Relaxed point defects in AuAlO2 (R-3m)

Each is one defect in a periodic cell, named by the atoms that it adds and removes. Nearby atoms may have rearranged, and its site needn't be the most stable one. Unless it was free, the lattice is the bulk crystal's, which may come from another functional.

O in place of one Al atom (Al17Au18O37, charge -5), loosely relaxed in r2SCAN:
72
Lattice="-2.9001 -6.6974 6.1123 -7.2501 -0.8372 -6.1123 0 -8.3717 -6.1123" pbc="T T T"
O -7.225 -9.163 -10.093
Al -5.775 -10.013 -9.176
Al -7.248 -7.487 -9.102
O -7.212 -10.829 -8.253
O -5.779 -8.363 -8.205
O -2.864 -8.421 -8.168
O -7.407 -5.986 -8.082
Au -5.812 -3.333 -6.262
Au -7.075 -10.939 -6.16
Au -10.12 -15.872 -6.083
Au -8.677 -13.349 -6.071
Au -4.293 -10.88 -6.075
Au -5.781 -8.35 -6.066
Au -2.882 -8.367 -6.07
Au -4.339 -5.855 -6.086
Au -7.232 -5.825 -6.049
O -8.692 -10.11 -4.717
O -6.874 -11.392 -4.141
O -8.891 -7.87 -4.122
O -4.266 -10.863 -3.956
O -1.394 -10.824 -3.982
O -2.873 -8.358 -3.967
O -5.614 -8.245 -4.029
O -4.353 -5.827 -3.972
O -7.197 -5.747 -3.968
O -5.793 -3.292 -4.045
O -2.995 -3.341 -3.963
O -5.67 -13.582 -3.934
O -8.709 -13.351 -3.931
O -1.505 -5.917 -3.931
Al -8.545 -11.464 -3.468
Al -4.38 -4.162 -3.053
Al -7.2 -4.125 -3.052
Al -7.196 -14.203 -3.009
Al -2.871 -11.66 -3.017
Al -4.42 -9.205 -3.029
Al -1.435 -9.179 -3.04
Al -5.826 -6.721 -3.032
Al -2.931 -6.715 -3.027
Al -8.647 -6.606 -2.952
Al -2.862 -1.712 -2.984
Al -5.691 -11.731 -2.926
Al -1.524 -4.241 -2.862
O -8.841 -10.158 -2.213
O -2.846 -10.013 -2.134
O -1.443 -7.566 -2.106
O -4.341 -7.524 -2.067
O -2.989 -5.067 -2.066
O -8.66 -4.898 -2.088
O -5.773 -4.944 -2.101
O -4.396 -2.49 -2.104
O -7.128 -12.614 -2.047
O -4.276 -12.582 -2.042
O -5.58 -10.16 -1.991
O -7.226 -7.251 -1.998
O -1.679 -2.641 -1.95
Au -5.81 -10.054 0.041
Au -2.968 -10.09 -0.031
Au -7.228 -7.492 0.026
Au -1.431 -7.382 -0.038
Au -4.345 -12.557 0.077
Au -4.321 -7.548 0.068
Au -5.744 -5.045 0.055
Au -2.906 -4.999 0.078
Au -1.452 -2.502 0.056
O -7.223 -7.518 2.146
O -3.246 -10.238 2.197
O -4.266 -7.629 2.215
O -2.912 -4.882 2.184
Al -2.552 -8.457 2.599
Al -4.25 -5.912 3.12
O -2.834 -6.579 4.09

O in place of one Al atom (Al17Au18O37, charge -2, atomic moments summing to 1 μB), loosely relaxed in r2SCAN:
72
Lattice="-2.9001 -6.6974 6.1123 -7.2501 -0.8372 -6.1123 0 -8.3717 -6.1123" pbc="T T T"
O -7.243 -9.167 -10.127
Al -5.795 -10.012 -9.196
Al -7.258 -7.516 -9.157
O -7.245 -10.847 -8.316
O -5.802 -8.357 -8.223
O -2.933 -8.362 -8.204
O -7.312 -5.898 -8.193
Au -7.104 -10.922 -6.31
Au -8.672 -13.357 -6.094
Au -4.298 -10.882 -6.102
Au -8.696 -8.366 -6.081
Au -5.766 -8.35 -6.092
Au -2.898 -8.342 -6.095
Au -7.266 -5.872 -6.093
Au -4.355 -5.828 -6.098
Au -5.882 -3.327 -6.058
O -6.775 -11.214 -4.403
O -5.582 -8.268 -4.069
O -8.977 -8.223 -4.077
O -5.755 -13.455 -3.978
O -8.716 -13.345 -3.967
O -4.234 -10.875 -3.989
O -1.417 -10.871 -4.02
O -2.852 -8.347 -3.981
O -7.242 -5.85 -4.01
O -4.34 -5.826 -3.984
O -1.471 -5.85 -3.978
O -5.787 -3.328 -4.002
O -2.958 -3.337 -4.013
O -7.693 -10.431 -3.611
Al -7.249 -14.188 -3.057
Al -1.45 -9.188 -3.075
Al -5.827 -6.769 -3.052
Al -7.242 -4.2 -3.076
Al -2.939 -1.658 -3.05
Al -5.715 -11.696 -2.985
Al -2.86 -11.705 -3.036
Al -4.38 -9.205 -3.048
Al -8.674 -6.754 -3.05
Al -2.912 -6.695 -3.037
Al -4.364 -4.18 -3.049
Al -1.504 -4.164 -3.044
Al -8.795 -11.643 -2.895
O -4.3 -12.595 -2.09
O -7.239 -12.526 -2.115
O -2.807 -10.032 -2.093
O -4.325 -7.522 -2.079
O -1.425 -7.533 -2.09
O -8.682 -4.984 -2.108
O -5.789 -4.984 -2.116
O -2.919 -5.015 -2.095
O -4.383 -2.488 -2.12
O -1.582 -2.512 -2.103
O -5.526 -10.174 -2.014
O -7.252 -7.329 -2.042
O -9.132 -10.142 -1.89
Au -2.909 -15.028 -0.001
Au -4.342 -12.531 0.019
Au -5.797 -10.047 -0.01
Au -2.856 -10.045 0.027
Au -7.265 -7.518 -0.026
Au -4.354 -7.549 0.027
Au -5.777 -5.052 0.007
Au -2.895 -5.034 0.031
Au -1.47 -2.503 -0.011
O -3.011 -10.045 2.134
O -7.273 -7.513 2.093
O -4.418 -7.538 2.139
O -2.901 -4.981 2.136
Al -2.902 -8.356 3.054
Al -4.334 -5.869 3.063
O -2.927 -6.68 4.031

O in place of one Al atom (Al17Au18O37, charge -4, atomic moments summing to 0.9 μB), loosely relaxed in r2SCAN:
72
Lattice="-2.9001 -6.6974 6.1123 -7.2501 -0.8372 -6.1123 0 -8.3717 -6.1123" pbc="T T T"
O -7.225 -9.163 -10.096
Al -5.772 -10.009 -9.179
Al -7.242 -7.487 -9.118
O -7.2 -10.832 -8.242
O -5.775 -8.351 -8.211
O -2.864 -8.408 -8.174
O -7.366 -5.943 -8.133
Au -5.815 -3.327 -6.254
Au -7.041 -10.931 -6.156
Au -8.674 -13.35 -6.083
Au -4.283 -10.878 -6.067
Au -2.885 -8.376 -6.06
Au -5.772 -8.347 -6.069
Au -4.342 -5.857 -6.093
Au -7.223 -5.808 -6.074
O -8.775 -10.195 -4.787
O -6.899 -11.279 -4.118
O -8.837 -7.943 -4.127
O -8.703 -13.344 -3.958
O -1.403 -10.826 -3.965
O -5.605 -8.252 -4.032
O -7.199 -5.755 -3.981
O -4.346 -5.83 -3.976
O -5.792 -3.293 -4.046
O -2.993 -3.341 -3.97
O -5.681 -13.528 -3.933
O -4.246 -10.865 -3.933
O -2.866 -8.375 -3.944
O -1.502 -5.906 -3.943
Al -8.538 -11.511 -3.38
Al -4.381 -4.163 -3.055
Al -7.2 -4.133 -3.053
Al -7.197 -14.201 -3.014
Al -2.859 -11.669 -2.994
Al -4.411 -9.203 -3.019
Al -1.429 -9.182 -3.014
Al -5.824 -6.726 -3.039
Al -2.928 -6.715 -3.028
Al -8.636 -6.63 -2.976
Al -2.869 -1.703 -2.992
Al -5.691 -11.726 -2.944
Al -1.538 -4.236 -2.876
O -8.844 -10.156 -2.217
O -7.162 -12.588 -2.07
O -2.826 -10.021 -2.052
O -4.337 -7.522 -2.063
O -1.431 -7.548 -2.101
O -2.979 -5.061 -2.064
O -8.657 -4.921 -2.081
O -5.772 -4.95 -2.105
O -4.384 -2.486 -2.105
O -4.275 -12.596 -2.036
O -5.568 -10.165 -1.982
O -7.222 -7.264 -2.004
O -1.639 -2.617 -1.977
Au -5.84 -10.053 0.031
Au -10.115 -7.522 0.014
Au -7.229 -7.487 0.02
Au -1.423 -7.372 -0.043
Au -5.745 -5.032 0.047
Au -4.362 -12.604 0.066
Au -3.092 -10.129 0.067
Au -4.326 -7.536 0.052
Au -2.898 -4.992 0.08
Au -1.441 -2.501 0.054
O -7.22 -7.509 2.137
O -3.258 -10.195 2.176
O -4.282 -7.609 2.187
O -2.895 -4.908 2.19
Al -2.598 -8.408 2.696
Al -4.26 -5.905 3.114
O -2.835 -6.648 4.05

O in place of one Au atom (Al18Au17O37, charge -1), loosely relaxed in r2SCAN:
72
Lattice="-2.9001 -6.6974 6.1123 -7.2501 -0.8372 -6.1123 0 -8.3717 -6.1123" pbc="T T T"
O -7.249 -9.209 -10.041
Al -5.835 -10.023 -9.187
Al -7.251 -7.577 -9.189
O -7.249 -10.915 -8.195
O -5.771 -8.355 -8.193
O -2.885 -8.367 -8.221
O -7.254 -5.869 -8.232
Au -8.733 -13.472 -6.097
Au -7.247 -10.897 -6.096
Au -4.333 -10.871 -6.114
Au -5.78 -8.368 -6.097
Au -2.83 -8.369 -6.101
Au -4.35 -5.858 -6.103
Au -7.245 -5.849 -6.117
Au -5.827 -3.286 -6.097
O -8.697 -13.397 -3.985
O -5.808 -13.386 -3.988
O -7.253 -10.877 -3.981
O -4.35 -10.885 -3.989
O -1.446 -10.886 -3.99
O -8.709 -8.368 -3.986
O -5.806 -8.373 -3.984
O -2.9 -8.366 -3.993
O -7.247 -5.858 -3.993
O -4.355 -5.857 -3.989
O -1.458 -5.864 -3.993
O -5.807 -3.345 -3.991
O -2.9 -3.344 -3.992
Al -4.34 -9.208 -3.054
Al -1.413 -9.187 -3.079
Al -8.678 -6.683 -3.06
Al -4.357 -4.176 -3.055
Al -1.453 -4.195 -3.052
Al -7.253 -14.232 -3.038
Al -8.704 -11.73 -3.046
Al -5.799 -11.715 -3.043
Al -2.893 -11.718 -3.048
Al -7.255 -9.207 -3.039
Al -5.8 -6.698 -3.047
Al -2.902 -6.697 -3.048
Al -7.251 -4.182 -3.042
Al -2.905 -1.67 -3.047
O -7.247 -12.55 -2.106
O -4.346 -12.562 -2.108
O -8.708 -10.043 -2.107
O -5.797 -10.044 -2.108
O -2.89 -10.043 -2.121
O -7.26 -7.533 -2.107
O -4.357 -7.535 -2.113
O -1.48 -7.517 -2.085
O -8.704 -5.036 -2.11
O -5.8 -5.028 -2.113
O -2.907 -5.016 -2.116
O -4.354 -2.505 -2.119
O -1.446 -2.509 -2.114
Au -4.329 -12.616 0.012
Au -2.902 -10.061 -0.008
Au -5.805 -10.04 0.007
Au -7.315 -7.533 0.016
Au -4.366 -7.536 0.005
Au -1.458 -7.535 0.012
Au -5.819 -5.03 0.004
Au -2.904 -5.011 0.004
Au -1.412 -2.443 0.011
O -2.901 -10.055 2.116
O -7.249 -7.526 2.125
O -4.343 -7.528 2.124
O -2.903 -5.033 2.125
Al -2.904 -8.402 3.051
Al -4.373 -5.844 3.052
O -2.901 -6.699 3.971
O -2.894 -6.701 5.475

O in place of one Au atom (Al18Au17O37, charge -3), loosely relaxed in r2SCAN:
72
Lattice="-2.9001 -6.6974 6.1123 -7.2501 -0.8372 -6.1123 0 -8.3717 -6.1123" pbc="T T T"
O -7.252 -9.259 -9.919
Al -7.247 -7.583 -9.21
Al -5.843 -10.05 -9.144
O -7.256 -10.982 -8.183
O -2.88 -8.394 -8.245
O -7.275 -5.845 -8.171
O -5.751 -8.395 -8.142
Au -8.664 -13.354 -6.119
Au -7.259 -10.944 -6.082
Au -4.334 -10.874 -6.136
Au -8.706 -8.409 -6.111
Au -5.766 -8.392 -6.078
Au -2.763 -8.35 -6.117
Au -7.243 -5.866 -6.104
Au -4.313 -5.865 -6.084
Au -5.824 -3.309 -6.106
O -1.438 -10.847 -4.059
O -5.828 -13.421 -4.002
O -7.245 -10.905 -3.959
O -4.349 -10.862 -4.041
O -8.642 -8.436 -4.046
O -5.785 -8.385 -3.987
O -2.889 -8.356 -3.99
O -7.223 -5.91 -4.032
O -4.356 -5.874 -3.983
O -5.816 -3.368 -3.999
O -2.922 -3.368 -3.98
O -1.469 -5.851 -3.902
O -8.682 -13.385 -3.823
Al -5.779 -11.738 -3.063
Al -2.89 -11.735 -3.119
Al -4.327 -9.217 -3.074
Al -1.423 -9.209 -3.052
Al -8.744 -6.732 -3.059
Al -5.814 -6.718 -3.057
Al -7.272 -4.216 -3.088
Al -4.373 -4.197 -3.059
Al -2.926 -1.684 -3.081
Al -7.254 -14.24 -3.014
Al -8.7 -11.743 -2.999
Al -7.241 -9.228 -3.049
Al -2.893 -6.698 -3.041
Al -1.455 -4.198 -3.036
O -8.705 -5.033 -2.295
O -4.34 -12.554 -2.228
O -2.89 -10.063 -2.159
O -7.196 -12.542 -2.06
O -8.696 -10.046 -2.1
O -5.775 -10.045 -2.136
O -7.264 -7.555 -2.129
O -4.357 -7.545 -2.123
O -1.503 -7.534 -2.059
O -5.812 -5.054 -2.134
O -2.945 -5.014 -2.102
O -4.368 -2.533 -2.123
O -1.469 -2.509 -2.127
O -2.806 -14.095 0.036
Au -4.331 -12.564 -0.015
Au -5.794 -10.079 -0.003
Au -2.905 -10.102 -0.004
Au -4.403 -7.583 -0.03
Au -7.39 -7.515 0.008
Au -5.837 -5.062 -0.005
Au -2.924 -5.032 -0.036
Au -1.41 -2.443 -0.032
O -4.418 -7.595 2.042
O -2.921 -5.017 2.01
O -7.287 -7.547 2.138
O -2.898 -10.06 2.151
Al -2.907 -8.367 3.029
Al -4.324 -5.889 3.046
O -2.913 -6.751 3.797

O in place of one Au atom (Al18Au17O37, charge -2, atomic moments summing to 0.9 μB), loosely relaxed in r2SCAN:
72
Lattice="-2.9001 -6.6974 6.1123 -7.2501 -0.8372 -6.1123 0 -8.3717 -6.1123" pbc="T T T"
O -7.27 -9.284 -9.949
Al -7.249 -7.593 -9.257
Al -5.84 -10.05 -9.161
O -7.253 -10.971 -8.171
O -5.766 -8.372 -8.188
O -2.887 -8.391 -8.231
O -7.263 -5.866 -8.215
Au -8.628 -13.319 -6.147
Au -7.245 -10.916 -6.084
Au -4.335 -10.881 -6.129
Au -5.787 -8.376 -6.106
Au -2.824 -8.373 -6.116
Au -7.248 -5.861 -6.117
Au -4.334 -5.866 -6.099
Au -5.826 -3.319 -6.11
O -9.905 -14.943 -5.941
O -5.807 -13.416 -3.996
O -7.246 -10.901 -3.98
O -4.351 -10.875 -4.021
O -1.446 -10.875 -4.021
O -8.657 -8.423 -4.042
O -5.796 -8.383 -4.002
O -2.898 -8.373 -4.003
O -7.253 -5.889 -4.01
O -4.362 -5.874 -3.991
O -1.472 -5.861 -3.962
O -5.818 -3.367 -4
O -2.918 -3.369 -3.987
O -8.677 -13.377 -3.935
Al -5.787 -11.737 -3.055
Al -2.898 -11.731 -3.092
Al -7.249 -9.224 -3.057
Al -4.343 -9.217 -3.073
Al -5.818 -6.715 -3.061
Al -2.901 -6.703 -3.05
Al -7.266 -4.213 -3.069
Al -4.368 -4.197 -3.061
Al -2.92 -1.687 -3.077
Al -7.251 -14.24 -3.038
Al -8.706 -11.739 -3.026
Al -1.433 -9.215 -3.043
Al -8.745 -6.739 -3.044
Al -1.455 -4.203 -3.048
O -4.344 -12.558 -2.172
O -8.709 -5.033 -2.186
O -7.224 -12.553 -2.09
O -8.701 -10.053 -2.108
O -5.791 -10.05 -2.134
O -2.901 -10.06 -2.133
O -7.264 -7.555 -2.125
O -4.362 -7.549 -2.128
O -1.504 -7.532 -2.08
O -5.807 -5.051 -2.125
O -2.929 -5.024 -2.109
O -4.366 -2.527 -2.124
O -1.463 -2.517 -2.12
Au -4.347 -12.596 -0.025
Au -5.805 -10.078 -0.005
Au -2.912 -10.075 -0.002
Au -4.397 -7.576 -0.026
Au -1.462 -7.553 -0.007
Au -7.353 -7.538 0.003
Au -5.797 -5.055 0.001
Au -2.906 -5.024 -0.021
Au -1.414 -2.46 -0.013
O -2.905 -10.055 2.126
O -4.409 -7.582 2.057
O -7.277 -7.545 2.126
O -2.907 -5.003 2.054
Al -2.91 -8.359 3.044
Al -4.321 -5.894 3.058
O -2.915 -6.741 3.845

Al in place of one O atom (Al19Au18O35, charge +1), loosely relaxed in r2SCAN:
72
Lattice="-2.9001 -6.6974 6.1123 -7.2501 -0.8372 -6.1123 0 -8.3717 -6.1123" pbc="T T T"
Au -7.395 -9.118 -11.283
Al -7.293 -7.438 -9.208
Al -5.707 -10.09 -8.5
O -7.268 -5.814 -8.282
O -7.358 -10.789 -8.181
O -5.929 -8.306 -8.195
O -2.889 -8.348 -8.155
Au -5.888 -3.488 -6.459
Au -7.291 -5.824 -6.164
Au -8.744 -13.445 -6.133
Au -7.304 -10.901 -6.113
Au -5.835 -8.325 -6.122
Au -2.905 -8.342 -6.085
Au -4.37 -5.828 -6.106
Au -4.298 -10.901 -5.913
Al -5.299 -1.951 -4.843
O -8.75 -8.336 -4.228
O -7.207 -10.948 -4.083
O -5.758 -8.381 -4.089
O -7.25 -5.73 -4.078
O -8.695 -13.4 -4.02
O -1.466 -10.867 -3.963
O -2.978 -8.373 -4
O -4.375 -5.815 -3.998
O -1.52 -5.802 -4.027
O -5.816 -13.422 -3.949
O -4.358 -10.893 -3.911
O -2.974 -3.31 -3.858
O -5.731 -3.196 -3.644
O -4.433 -0.951 -3.648
Al -8.727 -11.694 -3.177
Al -7.27 -9.201 -3.243
Al -8.759 -6.697 -3.159
Al -5.835 -6.676 -3.157
Al -1.555 -9.222 -3.061
Al -2.942 -6.693 -3.086
Al -1.483 -4.147 -3.063
Al -7.261 -14.219 -3.013
Al -5.823 -11.726 -3.017
Al -2.92 -11.727 -3.016
Al -4.412 -9.207 -3.027
Al -7.269 -4.162 -3.032
Al -4.328 -4.218 -2.908
Al -2.85 -1.676 -2.916
O -8.715 -10.014 -2.463
O -7.294 -7.534 -2.456
O -5.87 -10.027 -2.176
O -1.434 -7.541 -2.247
O -4.364 -12.562 -2.078
O -7.296 -12.54 -2.108
O -2.948 -10.034 -2.097
O -4.393 -7.525 -2.135
O -2.886 -5.074 -2.078
O -8.709 -5.019 -2.111
O -5.834 -5.05 -2.076
O -1.388 -2.493 -2.09
O -4.22 -2.577 -1.817
Au -7.17 -7.352 -0.342
Au -1.481 -7.529 -0.154
Au -4.387 -12.533 -0.006
Au -2.992 -10.05 -0.031
Au -5.987 -9.936 0.03
Au -4.399 -7.538 -0.007
Au -2.907 -5.021 0.012
Au -1.391 -2.43 0.02
Au -5.808 -5.011 0.052
O -3.003 -10.063 2.015
O -4.443 -7.537 2.099
O -2.937 -4.956 2.088
Al -2.916 -8.305 2.951
Al -4.327 -5.873 3.095
O -2.882 -6.698 3.884

Al in place of one O atom (Al19Au18O35, charge +3), loosely relaxed in r2SCAN:
72
Lattice="-2.9001 -6.6974 6.1123 -7.2501 -0.8372 -6.1123 0 -8.3717 -6.1123" pbc="T T T"
Au -7.243 -9.031 -11.533
Al -7.242 -7.384 -9.08
Al -5.696 -10.058 -9.04
O -5.858 -8.375 -8.281
O -7.245 -10.797 -8.213
O -2.908 -8.397 -8.217
O -7.252 -5.767 -8.186
Au -5.414 -3.447 -6.363
Au -8.66 -8.323 -6.167
Au -4.487 -10.885 -6.061
Au -7.275 -10.85 -6.092
Au -2.863 -8.398 -6.118
Au -5.816 -8.33 -6.132
Au -4.322 -5.921 -6.092
Au -8.712 -13.399 -6.045
Au -7.267 -5.722 -6.042
Al -7.278 -2.964 -5.029
O -8.669 -8.326 -4.083
O -8.698 -13.363 -3.963
O -5.8 -13.393 -3.959
O -7.211 -10.896 -4.01
O -4.345 -10.887 -3.968
O -5.79 -8.356 -4.023
O -2.895 -8.394 -4.001
O -4.359 -5.856 -3.997
O -1.436 -5.836 -4.005
O -2.942 -3.365 -4.035
O -1.362 -10.888 -3.892
O -7.257 -5.807 -3.934
O -5.9 -3.351 -3.92
Al -8.69 -11.675 -3.091
Al -7.243 -9.184 -3.129
Al -4.372 -9.208 -3.068
Al -2.898 -6.693 -3.086
Al -1.445 -4.151 -3.116
Al -2.881 -1.656 -3.147
Al -7.234 -14.221 -3.049
Al -5.798 -11.725 -3.025
Al -2.925 -11.747 -3.018
Al -8.739 -6.72 -3.027
Al -5.8 -6.711 -3.047
Al -4.325 -4.217 -3.023
Al -1.545 -9.219 -2.937
Al -7.251 -4.265 -2.76
O -8.715 -10.001 -2.272
O -1.422 -2.48 -2.298
O -1.382 -7.535 -2.196
O -7.259 -12.552 -2.081
O -4.354 -12.566 -2.073
O -2.926 -10.063 -2.09
O -5.801 -10.034 -2.116
O -7.25 -7.539 -2.121
O -4.327 -7.541 -2.129
O -2.875 -5.034 -2.114
O -4.317 -2.546 -2.092
O -5.76 -5.05 -2.037
O -8.736 -5.042 -2.021
Au -1.866 -2.617 -0.284
Au -4.336 -12.57 0.01
Au -5.684 -10.048 -0.014
Au -2.869 -10.033 -0.01
Au -7.293 -7.544 -0.013
Au -4.349 -7.523 -0.042
Au -2.933 -5.076 0.017
Au -5.81 -5.054 0.07
O -2.887 -10.046 2.041
O -4.374 -7.49 2.032
O -7.266 -7.545 2.119
O -2.895 -4.974 2.115
Al -2.894 -8.293 2.979
Al -4.323 -5.876 3.096
O -2.903 -6.704 3.953

Al in place of one O atom (Al19Au18O35, charge -1), loosely relaxed in r2SCAN:
72
Lattice="-2.9001 -6.6974 6.1123 -7.2501 -0.8372 -6.1123 0 -8.3717 -6.1123" pbc="T T T"
Au -7.223 -9.314 -11.066
Al -7.251 -7.513 -9.301
Al -5.729 -10.07 -9.087
O -7.27 -5.851 -8.623
O -5.821 -8.366 -8.283
O -2.858 -8.381 -8.206
O -7.244 -10.731 -8.091
O -8.82 -13.434 -7.999
Au -7.267 -5.733 -6.458
Au -6.155 -2.856 -6.447
Au -4.319 -10.826 -6.086
Au -5.839 -8.262 -6.136
Au -2.893 -8.312 -6.116
Au -4.48 -5.773 -6.096
Au -8.753 -13.484 -6.002
Au -7.207 -10.812 -6.05
Al -7.184 -4.201 -4.738
O -8.632 -8.277 -4.115
O -1.589 -5.84 -4.141
O -3.022 -3.355 -4.092
O -8.548 -13.399 -4.02
O -7.15 -10.913 -4.035
O -4.321 -10.875 -3.993
O -2.954 -8.369 -4.029
O -5.804 -8.334 -3.999
O -5.752 -13.392 -3.902
O -4.442 -5.834 -3.946
O -1.299 -10.999 -3.703
O -5.893 -3.473 -3.673
O -7.24 -5.67 -3.606
Al -1.466 -4.163 -3.262
Al -8.682 -11.707 -3.193
Al -7.244 -9.194 -3.139
Al -4.376 -9.194 -3.088
Al -2.927 -6.674 -3.108
Al -2.857 -1.673 -3.141
Al -7.211 -14.236 -3.008
Al -5.782 -11.72 -3.021
Al -2.888 -11.724 -3.013
Al -1.476 -9.208 -3.036
Al -8.719 -6.702 -2.995
Al -5.816 -6.691 -2.97
Al -4.335 -4.203 -2.979
O -8.678 -10.059 -2.408
Al -7.246 -4.201 -2.354
O -1.418 -2.531 -2.432
O -2.926 -10.013 -2.159
O -1.439 -7.505 -2.224
O -2.86 -5.013 -2.176
O -7.254 -12.535 -2.111
O -4.338 -12.536 -2.099
O -5.802 -10.037 -2.143
O -7.251 -7.586 -2.103
O -4.335 -7.543 -2.131
O -4.274 -2.5 -2.076
O -5.687 -5.065 -1.838
Au -1.562 -2.307 -0.208
Au -4.397 -12.559 -0.058
Au -5.918 -10.037 -0.057
Au -2.891 -10.013 -0.119
Au -4.33 -7.508 -0.054
Au -1.429 -7.416 -0.1
Au -7.265 -7.539 0.024
Au -2.802 -4.923 -0.01
Au -5.717 -5.029 0.188
O -2.877 -10.001 1.884
O -4.371 -7.453 2.006
O -7.206 -7.542 2.158
O -2.854 -4.946 2.15
Al -2.879 -8.324 2.89
Al -4.278 -5.87 3.085
O -2.884 -6.736 3.891

Al in place of one O atom (Al19Au18O35, charge -3), loosely relaxed in r2SCAN:
72
Lattice="-2.9001 -6.6974 6.1123 -7.2501 -0.8372 -6.1123 0 -8.3717 -6.1123" pbc="T T T"
Al -5.906 -9.179 -10.888
Al -7.236 -7.475 -9.063
Al -5.785 -10.134 -8.635
O -2.848 -8.366 -8.218
O -7.306 -5.776 -8.184
O -7.376 -10.871 -8.099
O -5.894 -8.363 -8.001
Au -8.743 -13.837 -6.204
Au -0.444 -8.366 -6.228
Au -5.906 -2.95 -6.157
Au -3.069 -8.318 -6.073
Au -7.214 -5.716 -6.147
Au -7.341 -11.036 -6.038
Au -4.348 -10.917 -5.974
Au -5.859 -8.339 -5.993
Au -4.358 -5.745 -6.05
O -8.709 -8.417 -4.194
O -7.187 -5.773 -4.119
O -7.201 -10.961 -3.997
O -1.447 -10.798 -3.973
O -5.719 -8.405 -3.993
O -4.35 -5.854 -3.974
O -5.829 -13.396 -3.926
O -4.32 -10.867 -3.947
O -2.91 -8.372 -3.923
O -1.456 -5.843 -3.903
O -2.979 -3.353 -3.886
O -8.661 -13.396 -3.712
O -5.791 -3.266 -3.661
O -4.493 -0.854 -3.62
Al -8.712 -6.681 -3.227
Al -2.873 -11.721 -3.083
Al -7.264 -9.229 -3.145
Al -5.816 -6.698 -3.111
Al -2.901 -6.698 -3.065
Al -7.253 -4.177 -3.073
Al -1.49 -4.166 -3.06
Al -8.701 -11.709 -3.042
Al -5.766 -11.725 -3.014
Al -4.346 -9.216 -3.008
Al -1.472 -9.215 -3.035
Al -4.384 -4.201 -2.973
Al -2.911 -1.681 -3.01
Al -7.228 -14.191 -2.882
O -7.296 -7.532 -2.462
O -8.714 -10.045 -2.335
O -8.691 -5.028 -2.332
O -4.303 -12.562 -2.186
O -5.805 -10.041 -2.174
O -1.418 -7.556 -2.166
O -1.435 -2.502 -2.185
O -2.909 -10.054 -2.09
O -4.35 -7.531 -2.125
O -5.824 -5.108 -2.113
O -2.929 -5.061 -2.099
O -7.193 -12.495 -2.006
O -4.259 -2.578 -1.892
Au -7.043 -7.595 -0.241
Au -1.454 -7.57 -0.103
Au -2.92 -5.023 -0.052
Au -4.338 -12.542 0.011
Au -2.929 -10.139 -0.015
Au -5.887 -10.032 0.029
Au -4.328 -7.569 -0.028
Au -5.906 -5.108 0.037
Au -1.461 -2.475 -0.019
O -2.936 -4.963 1.982
O -2.955 -10.104 2.051
O -4.448 -7.565 2.052
Al -2.902 -8.371 2.944
Al -4.337 -5.86 2.989
O -2.87 -6.696 3.692

Al in place of one O atom (Al19Au18O35, charge +2, atomic moments summing to 0.8 μB), loosely relaxed in r2SCAN:
72
Lattice="-2.9001 -6.6974 6.1123 -7.2501 -0.8372 -6.1123 0 -8.3717 -6.1123" pbc="T T T"
Au -7.249 -9.056 -11.307
Al -7.245 -7.393 -9.09
Al -5.71 -10.058 -9.035
O -5.849 -8.367 -8.268
O -7.248 -10.779 -8.157
O -2.896 -8.394 -8.221
O -7.257 -5.766 -8.237
Au -5.439 -3.441 -6.404
Au -8.659 -8.301 -6.182
Au -4.451 -10.88 -6.066
Au -7.261 -10.845 -6.074
Au -2.863 -8.382 -6.124
Au -5.821 -8.318 -6.129
Au -4.334 -5.903 -6.09
Au -8.726 -13.43 -6.036
Au -7.268 -5.681 -6.038
Al -7.261 -3.066 -4.984
O -8.661 -8.31 -4.11
O -2.967 -3.369 -4.054
O -8.684 -13.37 -3.967
O -5.797 -13.393 -3.951
O -7.195 -10.908 -4.019
O -4.339 -10.885 -3.975
O -5.794 -8.355 -4.023
O -2.906 -8.388 -4.011
O -4.376 -5.856 -3.991
O -1.453 -5.84 -4.024
O -7.258 -5.812 -3.883
O -1.343 -10.907 -3.813
O -5.909 -3.369 -3.822
Al -2.879 -1.659 -3.161
Al -8.7 -11.679 -3.114
Al -7.249 -9.188 -3.144
Al -4.373 -9.208 -3.074
Al -2.906 -6.687 -3.09
Al -1.448 -4.152 -3.146
Al -7.232 -14.221 -3.041
Al -5.792 -11.726 -3.028
Al -2.911 -11.74 -3.021
Al -1.525 -9.214 -2.955
Al -8.737 -6.72 -3.025
Al -5.811 -6.71 -3.035
Al -4.339 -4.21 -3.02
Al -7.252 -4.262 -2.704
O -1.42 -2.482 -2.37
O -8.722 -10.001 -2.345
O -1.396 -7.526 -2.194
O -4.348 -12.564 -2.083
O -7.258 -12.549 -2.083
O -5.803 -10.038 -2.126
O -2.932 -10.046 -2.106
O -7.258 -7.564 -2.112
O -4.33 -7.544 -2.137
O -2.877 -5.027 -2.126
O -4.301 -2.531 -2.087
O -8.745 -5.058 -1.989
O -5.756 -5.066 -1.999
Au -1.816 -2.572 -0.315
Au -4.348 -7.516 -0.059
Au -4.333 -12.588 -0.008
Au -5.706 -10.054 -0.025
Au -2.875 -10.039 -0.041
Au -7.305 -7.558 -0.008
Au -2.919 -5.041 0.008
Au -5.807 -5.052 0.09
O -2.889 -10.059 1.99
O -4.38 -7.472 2.004
O -7.264 -7.543 2.123
O -2.885 -4.962 2.112
Al -2.896 -8.294 2.941
Al -4.312 -5.873 3.085
O -2.904 -6.714 3.925
